Relaxed structures: R-3c InF3(0001) on C2/c ZnSiO3(100)

2 cells of InF3(0001) on 1 of ZnSiO3(100), with [11-20] along [001]; the film is strained by +4.0% and +3.5% in the plane and −2.6% along its normal. The learned potential PET-MAD placed the film on the substrate, for up to three pairs of terminations. DFT then relaxed up to 6 Å on each side of the interface, with the rest of the substrate held and the rest of the film rigid, and the same atoms of each slab alone.

The interface (48 F, 16 In, 48 O, 16 Si and 16 Zn atoms), relaxed in r2SCAN+rVV10:
144
Lattice="5.2836 0 0 0 9.1084 0 0 0 50.4" pbc="T T F"
Zn 5.172 0.915 7.468
O 0.855 2.437 7.8
Zn 0.038 6.565 7.8
O 3.457 6.562 7.76
O 3.376 0.818 7.944
O 1.326 5.003 8.046
O 0.697 8.326 8
O 4.047 4.088 8.086
Si 0.297 3.71 8.527
Si 2.955 5.248 8.499
Si 3.31 0.793 9.525
Si 0.705 8.4 9.639
O 4.833 0.364 10.093
O 2.956 5.303 10.14
O 2.199 8.814 10.104
O 0.362 3.775 10.164
O 0.28 6.927 10.197
O 2.929 2.171 10.289
Zn 1.35 2.385 11.298
Zn 3.999 3.555 11.3
Zn 1.368 5.464 11.338
Zn 3.976 6.663 11.269
O 5.099 2.204 12.416
O 2.351 3.783 12.432
O 4.993 5.326 12.432
O 2.457 6.904 12.416
O 3.324 0.255 12.603
O 0.682 8.853 12.603
Si 4.79 0.774 13.096
Si 2.149 8.335 13.096
Si 2.346 3.781 14.064
Si 4.987 5.328 14.064
O 3.812 4.299 14.556
O 1.171 4.809 14.556
O 4.785 0.771 14.727
O 2.037 2.35 14.744
O 4.679 6.758 14.744
O 2.143 8.337 14.727
Zn 3.119 0.946 15.846
Zn 0.477 2.155 15.846
Zn 3.119 6.954 15.846
Zn 0.477 8.162 15.846
O 4.2 2.35 16.949
O 1.559 6.758 16.949
O 1.452 0.771 16.966
O 4.094 8.337 16.966
O 2.425 4.299 17.137
O 5.067 4.809 17.137
Si 3.892 3.781 17.629
Si 1.25 5.328 17.629
Si 1.447 0.774 18.597
Si 4.089 8.335 18.597
O 2.913 0.255 19.09
O 0.272 8.853 19.09
O 1.119 2.196 19.286
O 3.897 3.783 19.262
O 1.269 5.319 19.257
O 3.787 6.898 19.262
Zn 2.222 3.578 20.343
Zn 4.871 2.405 20.435
Zn 4.892 5.511 20.352
Zn 2.249 6.717 20.373
O 3.265 2.189 21.448
O 0.678 6.938 21.407
O 0.598 3.827 21.502
O 3.27 5.351 21.519
O 4.092 8.831 21.67
O 1.448 0.283 21.779
Si 2.947 0.795 22.206
Si 0.282 8.313 22.161
Si 0.616 3.779 23.135
Si 3.288 5.352 23.132
O 2.128 4.281 23.638
O 4.869 5.062 23.624
O 3.011 0.83 23.812
O 0.095 2.456 23.783
O 2.822 6.73 23.844
O 0.131 8.046 23.765
Zn 3.67 8.359 24.721
Zn 3.855 2.211 24.943
In 0.985 6.526 24.852
F 4.672 0.568 26.036
F 4.361 3.805 26.035
F 1.953 8.175 26.011
F 2.223 2.052 26.138
F 4.559 6.712 26.091
F 1.842 5.335 26.284
In 1.137 0.687 27.19
In 3.663 5.185 27.337
F 0.349 2.197 28.401
F 0.141 8.414 28.42
F 2.77 0.504 28.46
F 0.097 5.107 28.5
F 2.967 6.743 28.482
F 2.793 3.776 28.555
In 1.064 3.681 29.674
In 3.749 8.255 29.668
F 4.481 0.664 30.861
F 2.031 2.281 30.863
F 4.679 3.587 30.875
F 1.839 5.218 30.861
F 4.672 6.835 30.863
F 2.037 8.141 30.875
In 3.727 2.175 32.072
In 1.085 6.729 32.072
F 2.768 0.765 33.263
F 0.144 2.077 33.273
F 2.975 3.685 33.283
F 0.126 5.319 33.263
F 2.786 6.632 33.273
F 0.334 8.239 33.283
In 1.083 0.661 34.475
In 3.724 5.215 34.475
F 4.679 0.551 35.687
F 1.839 2.182 35.673
F 4.672 3.799 35.676
F 2.037 5.105 35.687
F 4.481 6.736 35.673
F 2.031 8.354 35.676
In 1.085 3.693 36.885
In 3.727 8.248 36.885
F 2.975 0.648 38.096
F 0.126 2.283 38.075
F 2.786 3.595 38.085
F 0.334 5.203 38.096
F 2.768 6.837 38.075
F 0.144 8.15 38.085
In 3.699 2.185 39.253
In 1.098 6.721 39.311
F 4.353 3.791 40.425
F 2.017 5.189 40.423
F 4.644 7.053 40.415
F 2.005 2.139 40.516
F 2.108 8.109 40.52
F 4.721 0.942 40.589
In 3.231 4.502 42.047
In 3.549 7.82 42.047
In 0.764 1.577 42.126
F 2.375 0.389 42.735
F 4.603 5.891 42.663
F 2.227 6.368 42.716
F 4.474 2.785 42.774
F 1.796 3.296 42.887
F 5.053 8.941 42.901

The strained slab of R-3c InF3(0001) alone (48 F and 16 In atoms), relaxed in r2SCAN+rVV10:
64
Lattice="5.2836 0 0 0 9.1084 0 0 0 30.24" pbc="T T F"
F 3.017 2.593 6.716
F 5.048 6.038 6.71
F 0.338 3.065 6.842
F 2.547 8.637 6.809
F 2.428 5.495 6.867
F 0.175 9.076 7.029
In 1.58 1.376 7.541
In 4.047 4.305 7.465
In 1.275 7.173 7.55
F 0.099 4.908 9.002
F 2.816 0.657 9.136
F 2.811 3.742 9.08
F 2.74 6.881 9.052
F 0.484 2.054 9.196
F 0.197 7.84 9.218
In 1.122 3.676 10.337
In 3.733 8.254 10.277
F 4.498 0.651 11.503
F 2.048 2.269 11.506
F 4.696 3.575 11.517
F 1.856 5.206 11.503
F 4.689 6.823 11.506
F 2.054 8.129 11.517
In 3.744 2.163 12.715
In 1.102 6.717 12.715
F 2.785 0.753 13.905
F 0.161 2.065 13.915
F 2.993 3.672 13.926
F 0.143 5.307 13.905
F 2.803 6.619 13.915
F 0.351 8.227 13.926
In 1.1 0.649 15.117
In 3.741 5.203 15.117
F 4.696 0.539 16.329
F 1.856 2.17 16.315
F 4.689 3.787 16.318
F 2.054 5.093 16.329
F 4.498 6.724 16.315
F 2.048 8.341 16.318
In 1.102 3.681 17.527
In 3.744 8.235 17.527
F 2.993 0.636 18.738
F 0.143 2.271 18.717
F 2.803 3.583 18.728
F 0.351 5.191 18.738
F 2.785 6.825 18.717
F 0.161 8.138 18.728
In 3.716 2.173 19.895
In 1.115 6.709 19.953
F 4.37 3.779 21.067
F 2.034 5.176 21.065
F 4.662 7.041 21.058
F 4.738 0.93 21.231
F 2.022 2.127 21.158
F 2.125 8.097 21.162
In 3.248 4.49 22.689
In 3.566 7.808 22.689
In 0.781 1.565 22.768
F 4.62 5.879 23.306
F 2.392 0.377 23.377
F 4.491 2.773 23.417
F 2.244 6.356 23.359
F 1.813 3.284 23.529
F 5.07 8.929 23.544
